Relaxed structures: R32 Ni3S2(01-12) on I-42d CuAlS2(101)

4 cells of Ni3S2(01-12) on 3 of CuAlS2(101), with [21-3-2] along [1-3-1]; the film is strained by +3.4% and −1.6% in the plane and −0.5% along its normal. The learned potential PET-MAD placed the film on the substrate, for up to three pairs of terminations. DFT then relaxed up to 6 Å on each side of the interface, with the rest of the substrate held and the rest of the film rigid, and the same atoms of each slab alone.

The interface (24 Al, 24 Cu, 60 Ni and 88 S atoms), relaxed in r2SCAN+rVV10:
196
Lattice="7.9158 5.8518 0 -7.9158 5.8518 0 0 0 46.08" pbc="T T F"
S -1.652 3.98 7.123
S 3.625 3.98 7.123
S 0.986 9.832 7.123
Cu -0.097 2.683 7.732
Cu -2.736 8.535 7.732
Cu 2.542 8.535 7.732
Cu -5.603 5.254 8.361
Cu -0.326 5.254 8.361
Cu 4.951 5.254 8.361
S 1.429 1.525 8.661
S -1.209 7.377 8.661
S 4.068 7.377 8.661
Al -2.554 3.387 9.065
Al 2.724 3.387 9.065
Al 0.085 9.239 9.065
S -3.888 5.112 9.779
S 1.389 5.112 9.779
S 6.666 5.112 9.779
Al -0.009 1.062 10.36
Al -2.648 6.914 10.36
Al 2.629 6.914 10.36
S -1.331 2.801 10.918
S -3.969 8.653 10.918
S 1.308 8.653 10.918
Cu -5.279 4.571 11.522
Cu -0.001 4.571 11.522
Cu 5.276 4.571 11.522
S -6.631 6.326 12.116
S -1.354 6.326 12.116
S 3.923 6.326 12.116
Cu -2.639 2.234 12.705
Cu 2.639 2.234 12.705
Cu 0 8.086 12.705
S -3.958 4.01 13.325
S 1.319 4.01 13.325
S -1.319 9.862 13.325
Al -2.639 5.755 13.883
Al 2.639 5.755 13.883
Al 0 11.607 13.883
S -1.285 1.663 14.472
S -3.923 7.515 14.472
S 1.354 7.515 14.472
Al 0 3.424 15.06
Al -2.639 9.276 15.06
Al 2.639 9.276 15.06
S -6.597 5.169 15.618
S -1.319 5.169 15.618
S 3.958 5.169 15.618
Cu -5.277 6.945 16.238
Cu 0 6.945 16.238
Cu 5.277 6.945 16.238
S 1.285 2.853 16.827
S -1.354 8.705 16.827
S 3.923 8.705 16.827
Cu -2.639 4.614 17.415
Cu 2.639 4.614 17.415
Cu 0 10.466 17.415
S -3.958 6.39 18.035
S 1.319 6.39 18.035
S 6.597 6.39 18.035
Al 0 2.283 18.593
Al -2.639 8.134 18.593
Al 2.639 8.134 18.593
S -1.285 4.043 19.182
S 3.993 4.043 19.182
S 1.354 9.895 19.182
Al -5.302 5.823 19.742
Al 0.008 5.81 19.775
Al 5.299 5.786 19.782
S 1.339 1.732 20.332
S -1.33 7.55 20.334
S 3.934 7.483 20.345
Cu -2.712 3.449 20.875
Cu 2.658 3.521 20.985
Cu 0.023 9.303 20.953
S -4.003 5.237 21.468
S 6.586 5.208 21.547
S 1.269 5.279 21.573
Cu 0.04 1.116 22.122
Cu -2.747 7.053 22.067
Cu 2.886 6.866 22.341
S -1.402 2.813 22.626
S 1.447 8.636 22.624
S 3.974 3.016 22.811
Al -0.214 4.62 23.148
Al -5.288 4.614 23.21
Al 5.374 4.699 23.409
S -6.471 6.442 23.846
S -1.54 6.353 23.868
S 4.187 6.452 24.212
Al 0.139 7.862 24.302
Al 2.73 2.359 24.614
Al -2.279 2.354 24.709
S -3.848 4.077 24.85
S -0.847 9.942 24.795
S 1.028 3.972 24.871
Ni -7.411 5.745 25.744
Ni -2.953 5.994 25.758
Ni 0.936 6.13 25.88
Ni -0.367 2.685 26.289
Ni -0.101 8.514 26.552
Ni 3.852 6.654 26.655
Ni -4.257 8.184 26.741
Ni 3.077 9.131 26.817
S 1.584 1.669 27.085
S -2.15 7.625 27.105
S -2.162 1.854 27.233
S 1.776 7.531 27.204
S 3.895 4.527 27.273
S -0.09 4.773 27.449
S -3.946 5.076 27.467
S -0.132 10.575 27.51
Ni -6.02 5.501 27.944
Ni 5.827 5.548 27.942
Ni 2.005 5.43 27.992
Ni -1.965 5.621 28.106
Ni 0.933 3.244 28.654
Ni -3.036 3.368 28.673
Ni -2.988 9.14 28.725
Ni 1.066 9.089 28.69
Ni -0.001 5.505 29.529
Ni 3.928 5.545 29.465
Ni -4.015 5.58 29.544
Ni -0.039 11.386 29.505
S 3.999 7.707 30.141
S 0.039 1.85 30.153
S -5.965 4.766 30.184
S -2.009 4.77 30.187
S 1.967 4.753 30.163
S 5.89 4.763 30.157
S -3.916 7.732 30.172
S 0.05 7.697 30.157
Ni -1.938 2.62 30.817
Ni 2.028 2.621 30.829
Ni -1.913 8.479 30.836
Ni 2.042 8.467 30.844
Ni -6.876 6.264 31.578
Ni -2.918 6.264 31.578
Ni 1.04 6.264 31.578
Ni 4.998 6.264 31.578
Ni 0.045 2.631 32.308
Ni -3.913 8.482 32.308
Ni 0.045 8.482 32.308
Ni 4.003 8.482 32.308
S -1.93 1.87 32.991
S 2.027 1.87 32.991
S -3.864 4.795 33.004
S 0.094 4.795 33.004
S 4.051 4.795 33.004
S -1.93 7.722 32.991
S 2.028 7.722 32.991
S 0.094 10.647 33.004
Ni -5.84 5.556 33.69
Ni -1.882 5.556 33.69
Ni 2.076 5.556 33.69
Ni 6.034 5.556 33.69
Ni -2.85 3.341 34.431
Ni 1.108 3.341 34.431
Ni -2.85 9.193 34.431
Ni 1.108 9.193 34.431
Ni -3.871 5.567 35.138
Ni 0.087 5.567 35.138
Ni 4.045 5.567 35.138
Ni 0.087 11.419 35.138
S -5.838 4.807 35.812
S -1.88 4.807 35.812
S 2.078 4.807 35.812
S 6.036 4.807 35.812
S 0.201 1.881 35.852
S -3.757 7.733 35.852
S 0.201 7.733 35.852
S 4.159 7.733 35.852
Ni -1.752 2.636 36.566
Ni 2.205 2.636 36.566
Ni -1.752 8.488 36.566
Ni 2.205 8.488 36.566
Ni -6.801 6.279 37.244
Ni -2.843 6.279 37.244
Ni 1.115 6.279 37.244
Ni 5.073 6.279 37.244
Ni 0.27 2.675 38.094
Ni -3.688 8.527 38.094
Ni 0.27 8.527 38.094
Ni 4.228 8.527 38.094
S -1.712 1.806 38.619
S 2.246 1.806 38.619
S -1.712 7.658 38.619
S 2.246 7.658 38.619
S -3.371 4.746 38.835
S 0.587 4.746 38.835
S 4.545 4.746 38.835
S 0.587 10.598 38.835
Ni -5.306 5.562 39.001
Ni -1.348 5.562 39.001
Ni 2.61 5.562 39.001
Ni 6.568 5.562 39.001

The strained slab of R32 Ni3S2(01-12) alone (60 Ni and 40 S atoms), relaxed in r2SCAN+rVV10:
100
Lattice="7.9158 5.8518 0 -7.9158 5.8518 0 0 0 26.88" pbc="T T F"
S -2.473 1.839 7.088
S -3.518 5.559 7.214
Ni -3.695 3.549 7.642
S -1.629 8.165 7.931
S 2.347 2.072 8.005
S 0.085 4.689 8.042
S 0.263 10.981 8.038
S 1.873 7.771 8.068
S 4.143 4.961 8.24
Ni -5.434 5.713 8.201
Ni -1.145 2.935 8.271
Ni 6.164 6.07 8.359
Ni -0.064 6.817 8.378
Ni 3.905 7.147 8.527
Ni -3.497 7.245 8.566
Ni 0.515 1.281 8.699
Ni -2 5.283 8.808
Ni 2 5.561 8.895
Ni 0.114 9.093 9.151
Ni 2.498 9.367 9.43
Ni -2.262 9.613 9.432
Ni 3.255 3.338 9.537
Ni 0.825 3.409 9.683
Ni -3.016 3.227 9.865
Ni -4.033 5.493 10.383
Ni 4.078 5.525 10.419
Ni 0.014 11.271 10.379
Ni -0.057 5.546 10.459
S 0.06 1.789 11.023
S -3.868 7.645 11.017
S -2.002 4.744 11.09
S 1.991 4.756 11.087
S 3.998 7.638 11.125
S 0.026 7.679 11.086
S -5.915 4.727 11.151
S 6.044 4.773 11.274
Ni 2.048 2.607 11.731
Ni -1.947 8.457 11.745
Ni -1.862 2.583 11.826
Ni 2.016 8.437 11.753
Ni -6.857 6.238 12.514
Ni -2.899 6.238 12.514
Ni 1.059 6.238 12.514
Ni 5.017 6.238 12.514
Ni 0.064 2.605 13.245
Ni -3.894 8.457 13.245
Ni 0.064 8.457 13.245
Ni 4.022 8.457 13.245
S -1.911 1.844 13.927
S 2.047 1.844 13.927
S -3.845 4.769 13.94
S 0.113 4.769 13.94
S 4.071 4.769 13.94
S -1.911 7.696 13.927
S 2.047 7.696 13.927
S 0.113 10.621 13.94
Ni -5.82 5.53 14.626
Ni -1.862 5.53 14.626
Ni 2.095 5.53 14.626
Ni 6.053 5.53 14.626
Ni -2.831 3.315 15.367
Ni 1.127 3.315 15.367
Ni -2.831 9.167 15.367
Ni 1.127 9.167 15.367
Ni -3.852 5.541 16.074
Ni 0.106 5.541 16.074
Ni 4.064 5.541 16.074
Ni 0.106 11.393 16.074
S -5.819 4.782 16.748
S -1.861 4.782 16.748
S 2.097 4.782 16.748
S 6.055 4.782 16.748
S 0.22 1.856 16.788
S -3.738 7.707 16.788
S 0.22 7.707 16.788
S 4.178 7.707 16.788
Ni -1.733 2.61 17.502
Ni 2.225 2.61 17.502
Ni -1.733 8.462 17.502
Ni 2.225 8.462 17.502
Ni -6.782 6.253 18.18
Ni -2.824 6.253 18.18
Ni 1.134 6.253 18.18
Ni 5.092 6.253 18.18
Ni 0.289 2.649 19.03
Ni -3.669 8.501 19.03
Ni 0.289 8.501 19.03
Ni 4.247 8.501 19.03
S -1.693 1.78 19.555
S 2.265 1.78 19.555
S -1.693 7.632 19.555
S 2.265 7.632 19.555
S -3.351 4.72 19.771
S 0.607 4.72 19.771
S 4.565 4.72 19.771
S 0.607 10.572 19.771
Ni -5.286 5.536 19.937
Ni -1.328 5.536 19.937
Ni 2.63 5.536 19.937
Ni 6.587 5.536 19.937

The interface (24 Al, 24 Cu, 60 Ni and 88 S atoms), relaxed in r2SCAN+rVV10:
196
Lattice="7.9158 5.8518 0 -7.9158 5.8518 0 0 0 46.08" pbc="T T F"
S 1.328 1.626 7.069
S -1.311 7.478 7.069
S 3.966 7.478 7.069
S -3.97 5.178 8.001
S 1.307 5.178 8.001
S 6.584 5.178 8.001
Al -3.052 3.203 8.227
Al 2.225 3.203 8.227
Al -0.414 9.055 8.227
Al 0.011 0.973 8.707
Al -2.628 6.825 8.707
Al 2.65 6.825 8.707
S -1.227 2.791 9.41
S -3.866 8.643 9.41
S 1.412 8.643 9.41
Cu -5.121 4.574 9.869
Cu 0.156 4.574 9.869
Cu 5.434 4.574 9.869
S -6.626 6.269 10.523
S -1.349 6.269 10.523
S 3.929 6.269 10.523
Cu -2.68 2.208 11.073
Cu 2.597 2.208 11.073
Cu -0.042 8.059 11.073
S -3.945 4.004 11.75
S 1.332 4.004 11.75
S -1.307 9.855 11.75
Al -2.639 5.755 12.297
Al 2.639 5.755 12.297
Al 0 11.607 12.297
S -1.285 1.663 12.886
S -3.923 7.515 12.886
S 1.354 7.515 12.886
Al 0 3.424 13.475
Al -2.639 9.276 13.475
Al 2.639 9.276 13.475
S -6.597 5.169 14.033
S -1.319 5.169 14.033
S 3.958 5.169 14.033
Cu -5.277 6.945 14.652
Cu 0 6.945 14.652
Cu 5.277 6.945 14.652
S 1.285 2.853 15.241
S -1.354 8.705 15.241
S 3.923 8.705 15.241
Cu -2.639 4.614 15.83
Cu 2.639 4.614 15.83
Cu 0 10.466 15.83
S -3.958 6.39 16.45
S 1.319 6.39 16.45
S 6.597 6.39 16.45
Al 0 2.283 17.008
Al -2.639 8.134 17.008
Al 2.639 8.134 17.008
S -1.285 4.043 17.596
S 3.993 4.043 17.596
S 1.354 9.895 17.596
Al -5.277 5.803 18.185
Al 0 5.803 18.185
Al 5.277 5.803 18.185
S 1.319 1.696 18.743
S -1.319 7.548 18.743
S 3.958 7.548 18.743
Cu -2.639 3.472 19.363
Cu 2.639 3.472 19.363
Cu 0 9.324 19.363
S 1.31 5.236 19.939
S 6.57 5.236 19.95
S -3.998 5.229 19.96
Cu -2.663 7.005 20.528
Cu 2.645 6.999 20.544
Cu 0.054 1.103 20.575
S -1.256 2.918 21.103
S 1.331 8.792 21.127
S 3.922 2.912 21.152
Al 0.07 4.646 21.73
Al -5.284 4.671 21.737
Al 5.256 4.653 21.692
S -1.233 6.411 22.217
S 3.968 6.404 22.305
S -6.559 6.418 22.397
Al -2.608 2.319 22.785
Al 0.029 8.168 22.862
Al 2.677 2.329 22.974
S -3.893 4.089 23.441
S -1.342 9.897 23.435
S 1.366 4.119 23.528
Cu -2.803 6.035 23.729
Cu 7.754 5.843 23.994
Cu 2.909 5.763 24.359
S 1.265 7.492 24.547
S -3.836 7.763 24.628
S -1.579 1.707 24.656
Cu -0.241 3.512 24.951
Cu 4.873 4.162 24.993
Cu 2.986 8.765 25.037
Ni 4.559 6.84 25.877
Ni 0.155 1.23 26.044
Ni 0.004 6.877 26.21
Ni -4.553 6.745 26.509
Ni -0.512 10.59 26.584
Ni 3.339 4.862 26.748
Ni -0.866 4.817 27.034
Ni -4.9 4.36 27.128
S -6.541 5.672 27.083
S 5.43 5.384 27.194
S -2.888 5.468 27.207
S 1.302 5.507 27.275
S 3.562 8.173 27.288
S -0.536 8.54 27.381
S -0.508 2.707 27.484
S 3.421 2.798 27.506
Ni -2.469 7.611 27.93
Ni 1.526 1.86 28.017
Ni 1.547 7.675 28.039
Ni -2.376 1.759 28.078
Ni 0.718 9.931 28.676
Ni -3.283 3.99 28.826
Ni 0.592 4.044 28.837
Ni 4.576 4.048 28.808
Ni 3.54 7.621 29.522
Ni -4.384 7.667 29.524
Ni -0.432 7.706 29.477
Ni -0.413 1.809 29.556
S -2.377 2.552 30.233
S 1.571 2.576 30.233
S -4.28 5.485 30.208
S -0.337 5.531 30.225
S 3.629 5.492 30.213
S -2.383 8.422 30.194
S 1.585 8.435 30.175
S -0.311 11.334 30.17
Ni -6.25 4.727 30.872
Ni -2.289 4.726 30.907
Ni 1.662 4.739 30.903
Ni 5.636 4.734 30.892
Ni 0.663 1.099 31.622
Ni -3.295 6.951 31.622
Ni 0.663 6.951 31.622
Ni 4.621 6.951 31.622
Ni -4.29 4.732 32.352
Ni -0.332 4.732 32.352
Ni 3.626 4.732 32.352
Ni -0.332 10.584 32.352
S -0.283 2.568 33.047
S -6.265 5.492 33.035
S -2.307 5.492 33.035
S 1.651 5.492 33.035
S 5.609 5.492 33.035
S -4.241 8.419 33.047
S -0.283 8.419 33.047
S 3.675 8.419 33.047
Ni -2.259 1.807 33.733
Ni 1.699 1.807 33.733
Ni -2.259 7.658 33.733
Ni 1.699 7.658 33.733
Ni -3.227 4.022 34.475
Ni 0.731 4.022 34.475
Ni 4.689 4.022 34.475
Ni 0.731 9.874 34.475
Ni -0.29 1.796 35.182
Ni -4.248 7.647 35.182
Ni -0.29 7.647 35.182
Ni 3.668 7.647 35.182
S -2.257 2.555 35.855
S 1.701 2.555 35.855
S -4.134 5.481 35.895
S -0.176 5.481 35.895
S 3.782 5.481 35.895
S -2.257 8.407 35.855
S 1.701 8.407 35.855
S -0.176 11.333 35.895
Ni -6.087 4.727 36.61
Ni -2.129 4.727 36.61
Ni 1.829 4.727 36.61
Ni 5.787 4.727 36.61
Ni 0.738 1.084 37.287
Ni -3.22 6.936 37.287
Ni 0.738 6.936 37.287
Ni 4.696 6.936 37.287
Ni -4.065 4.688 38.137
Ni -0.107 4.688 38.137
Ni 3.851 4.688 38.137
Ni -0.107 10.54 38.137
S -6.047 5.556 38.662
S -2.089 5.556 38.662
S 1.869 5.556 38.662
S 5.827 5.556 38.662
S 0.211 2.617 38.878
S -3.747 8.469 38.878
S 0.211 8.469 38.878
S 4.168 8.469 38.878
Ni -1.725 1.801 39.045
Ni 2.233 1.801 39.045
Ni -1.724 7.653 39.045
Ni 2.233 7.653 39.045

The interface (24 Al, 24 Cu, 60 Ni and 88 S atoms), relaxed in r2SCAN+rVV10:
196
Lattice="7.9158 5.8518 0 -7.9158 5.8518 0 0 0 46.08" pbc="T T F"
S 1.328 1.626 6.594
S -1.311 7.478 6.594
S 3.966 7.478 6.594
S -3.97 5.178 7.526
S 1.307 5.178 7.526
S 6.584 5.178 7.526
Al -3.052 3.203 7.752
Al 2.225 3.203 7.752
Al -0.414 9.055 7.752
Al 0.011 0.973 8.232
Al -2.628 6.825 8.232
Al 2.65 6.825 8.232
S -1.227 2.791 8.935
S -3.866 8.643 8.935
S 1.412 8.643 8.935
Cu -5.121 4.574 9.395
Cu 0.156 4.574 9.395
Cu 5.434 4.574 9.395
S -6.626 6.269 10.049
S -1.349 6.269 10.049
S 3.929 6.269 10.049
Cu -2.68 2.208 10.598
Cu 2.597 2.208 10.598
Cu -0.042 8.059 10.598
S -3.945 4.004 11.275
S 1.332 4.004 11.275
S -1.307 9.855 11.275
Al -2.639 5.755 11.823
Al 2.639 5.755 11.823
Al 0 11.607 11.823
S -1.285 1.663 12.412
S -3.923 7.515 12.412
S 1.354 7.515 12.412
Al 0 3.424 13
Al -2.639 9.276 13
Al 2.639 9.276 13
S -6.597 5.169 13.558
S -1.319 5.169 13.558
S 3.958 5.169 13.558
Cu -5.277 6.945 14.178
Cu 0 6.945 14.178
Cu 5.277 6.945 14.178
S 1.285 2.853 14.767
S -1.354 8.705 14.767
S 3.923 8.705 14.767
Cu -2.639 4.614 15.355
Cu 2.639 4.614 15.355
Cu 0 10.466 15.355
S -3.958 6.39 15.975
S 1.319 6.39 15.975
S 6.597 6.39 15.975
Al 0 2.283 16.533
Al -2.639 8.134 16.533
Al 2.639 8.134 16.533
S -1.285 4.043 17.122
S 3.993 4.043 17.122
S 1.354 9.895 17.122
Al -5.277 5.803 17.71
Al 0 5.803 17.71
Al 5.277 5.803 17.71
S 1.319 1.696 18.268
S -1.319 7.548 18.268
S 3.958 7.548 18.268
Cu -2.639 3.472 18.888
Cu 2.639 3.472 18.888
Cu 0 9.324 18.888
S -3.992 5.215 19.479
S 6.567 5.248 19.467
S 1.304 5.259 19.453
Cu -2.649 6.989 20.05
Cu -0.003 1.16 20.067
Cu 2.732 6.968 20.139
S -1.362 2.897 20.692
S 1.319 8.703 20.67
S -3.933 8.782 20.672
Al -0.046 4.659 21.15
Al -5.271 4.587 21.235
Al 5.275 4.687 21.23
S -6.486 6.428 21.764
S -1.35 6.387 21.839
S 4.046 6.448 21.976
Al 2.697 2.329 22.44
Al -0.017 8.134 22.416
Al -2.486 2.313 22.591
S 1.386 4.153 22.777
S -1.171 10.023 22.846
S -4.036 3.964 23.03
Cu -2.902 5.947 23.497
Cu 0.16 0.223 23.591
Cu 2.508 6.076 23.63
S -1.105 1.995 24.318
S -4.077 7.743 24.317
S 0.896 7.625 24.38
Cu -2.571 9.292 24.477
Cu -0.087 3.94 24.566
Cu 2.308 9.319 24.685
S -6.259 5.495 25.359
S -1.998 5.214 25.465
S 5.618 5.329 25.567
S 1.905 5.079 25.669
Ni -0.035 6.021 25.946
Ni -4.149 6.062 25.884
Ni 7.569 6.094 26.021
Ni 3.711 6.014 26.121
Ni 0.906 9.893 26.805
Ni -3.102 4.038 26.877
Ni 4.767 3.952 26.931
Ni 0.812 3.94 26.996
Ni -6.161 6.321 27.436
Ni -2.135 6.31 27.423
Ni 1.789 6.253 27.584
Ni 5.704 6.27 27.587
S -4.181 5.533 28.09
S 1.735 2.524 28.24
S -2.246 2.566 28.179
S -0.227 5.518 28.214
S -2.22 8.384 28.185
S 1.724 8.41 28.153
S -0.206 11.36 28.164
S 3.741 5.49 28.304
Ni -0.271 9.196 28.834
Ni -0.323 3.328 28.947
Ni 3.668 3.304 28.933
Ni -4.258 3.361 28.857
Ni 0.715 1.097 29.607
Ni -3.233 6.942 29.571
Ni 0.703 6.981 29.621
Ni 4.659 6.995 29.644
Ni -2.236 9.165 30.335
Ni 1.702 9.188 30.324
Ni -2.277 3.329 30.352
Ni 1.702 3.306 30.368
S -0.297 2.549 31.049
S -6.286 5.483 31.03
S -2.328 5.483 31.03
S 1.63 5.483 31.03
S 5.588 5.483 31.03
S -4.228 8.388 31.045
S -0.279 8.409 31.024
S 3.655 8.421 31.029
Ni -0.352 0.392 31.716
Ni -4.31 6.244 31.716
Ni -0.352 6.244 31.716
Ni 3.605 6.244 31.716
Ni -3.312 4.026 32.448
Ni 0.646 4.026 32.448
Ni 4.604 4.026 32.448
Ni 0.646 9.877 32.448
Ni -6.275 6.244 33.178
Ni -2.317 6.244 33.178
Ni 1.641 6.244 33.178
Ni 5.599 6.244 33.178
S -2.366 2.557 33.873
S 1.592 2.557 33.873
S -4.3 5.484 33.86
S -0.342 5.484 33.86
S 3.616 5.484 33.86
S -2.366 8.409 33.873
S 1.592 8.409 33.873
S -0.342 11.336 33.86
Ni -4.364 3.314 34.567
Ni -0.406 3.314 34.567
Ni 3.552 3.314 34.567
Ni -0.406 9.166 34.567
Ni 0.604 1.111 35.294
Ni -3.354 6.963 35.294
Ni 0.604 6.963 35.294
Ni 4.562 6.963 35.294
Ni -2.377 3.337 36.023
Ni 1.581 3.337 36.023
Ni -2.377 9.188 36.023
Ni 1.581 9.188 36.023
S -0.43 2.539 36.697
S -6.376 5.501 36.694
S -2.418 5.501 36.694
S 1.54 5.501 36.694
S 5.498 5.501 36.694
S -4.387 8.391 36.697
S -0.43 8.391 36.697
S 3.528 8.391 36.697
Ni -0.433 0.478 37.417
Ni -4.391 6.33 37.417
Ni -0.433 6.33 37.417
Ni 3.525 6.33 37.417
Ni -3.643 4.045 37.957
Ni 0.315 4.045 37.957
Ni 4.272 4.045 37.957
Ni 0.315 9.897 37.957
Ni -6.3 5.889 38.828
Ni -2.342 5.889 38.828
Ni 1.616 5.889 38.828
Ni 5.574 5.889 38.828
S -4.323 5.42 39.506
S -0.365 5.42 39.506
S 3.593 5.42 39.506
S -0.365 11.272 39.506

The strained slab of R32 Ni3S2(01-12) alone (60 Ni and 40 S atoms), relaxed in r2SCAN+rVV10:
100
Lattice="7.9158 5.8518 0 -7.9158 5.8518 0 0 0 28" pbc="T T F"
S -6.273 5.373 6.975
S -2.315 5.373 6.975
S 1.643 5.373 6.975
S 5.6 5.373 6.975
Ni -4.298 5.897 7.612
Ni -0.34 5.897 7.612
Ni 3.618 5.897 7.612
Ni 7.576 5.897 7.612
Ni -3.068 4.012 8.482
Ni 0.889 4.012 8.482
Ni 4.847 4.012 8.482
Ni 0.89 9.864 8.482
Ni -6.219 6.281 9.047
Ni -2.261 6.281 9.047
Ni 1.697 6.281 9.047
Ni 5.655 6.281 9.047
S -2.253 2.531 9.743
S 1.705 2.531 9.743
S -2.253 8.383 9.743
S 1.705 8.383 9.743
S -4.243 5.506 9.77
S -0.285 5.506 9.771
S 3.672 5.506 9.77
S -0.285 11.358 9.771
Ni -4.271 3.333 10.447
Ni -0.313 3.333 10.447
Ni 3.645 3.333 10.447
Ni -0.313 9.185 10.447
Ni 0.671 1.105 11.161
Ni -3.287 6.957 11.161
Ni 0.671 6.957 11.161
Ni 4.629 6.957 11.161
Ni -2.279 3.309 11.898
Ni 1.679 3.309 11.898
Ni -2.279 9.161 11.898
Ni 1.679 9.161 11.898
S -0.314 2.539 12.591
S -6.319 5.471 12.582
S -2.361 5.471 12.582
S 1.597 5.471 12.582
S 5.555 5.471 12.582
S -4.272 8.39 12.591
S -0.314 8.39 12.591
S 3.644 8.39 12.591
Ni -0.386 0.38 13.268
Ni -4.344 6.232 13.268
Ni -0.386 6.232 13.268
Ni 3.572 6.232 13.268
Ni -3.345 4.014 14
Ni 0.612 4.014 14
Ni 4.57 4.014 14
Ni 0.613 9.866 14
Ni -6.308 6.232 14.73
Ni -2.35 6.232 14.73
Ni 1.607 6.232 14.73
Ni 5.565 6.232 14.73
S -2.4 2.545 15.425
S 1.558 2.545 15.425
S -4.333 5.472 15.412
S -0.375 5.472 15.412
S 3.583 5.472 15.412
S -2.4 8.397 15.425
S 1.558 8.397 15.425
S -0.375 11.324 15.412
Ni -4.397 3.302 16.119
Ni -0.44 3.302 16.119
Ni 3.518 3.302 16.119
Ni -0.439 9.154 16.119
Ni 0.57 1.099 16.846
Ni -3.388 6.951 16.846
Ni 0.57 6.951 16.846
Ni 4.528 6.951 16.846
Ni -2.41 3.325 17.575
Ni 1.548 3.325 17.575
Ni -2.41 9.177 17.575
Ni 1.548 9.177 17.575
S -0.463 2.527 18.249
S -6.409 5.489 18.246
S -2.451 5.489 18.246
S 1.507 5.489 18.246
S 5.465 5.489 18.246
S -4.421 8.379 18.249
S -0.463 8.379 18.249
S 3.495 8.379 18.249
Ni -0.466 0.466 18.969
Ni -4.424 6.318 18.969
Ni -0.466 6.318 18.969
Ni 3.492 6.318 18.969
Ni -3.677 4.034 19.509
Ni 0.281 4.034 19.509
Ni 4.239 4.034 19.509
Ni 0.281 9.885 19.509
Ni -6.333 5.878 20.38
Ni -2.375 5.878 20.38
Ni 1.583 5.878 20.38
Ni 5.541 5.878 20.38
S -4.356 5.409 21.058
S -0.398 5.409 21.058
S 3.56 5.409 21.058
S -0.398 11.26 21.058
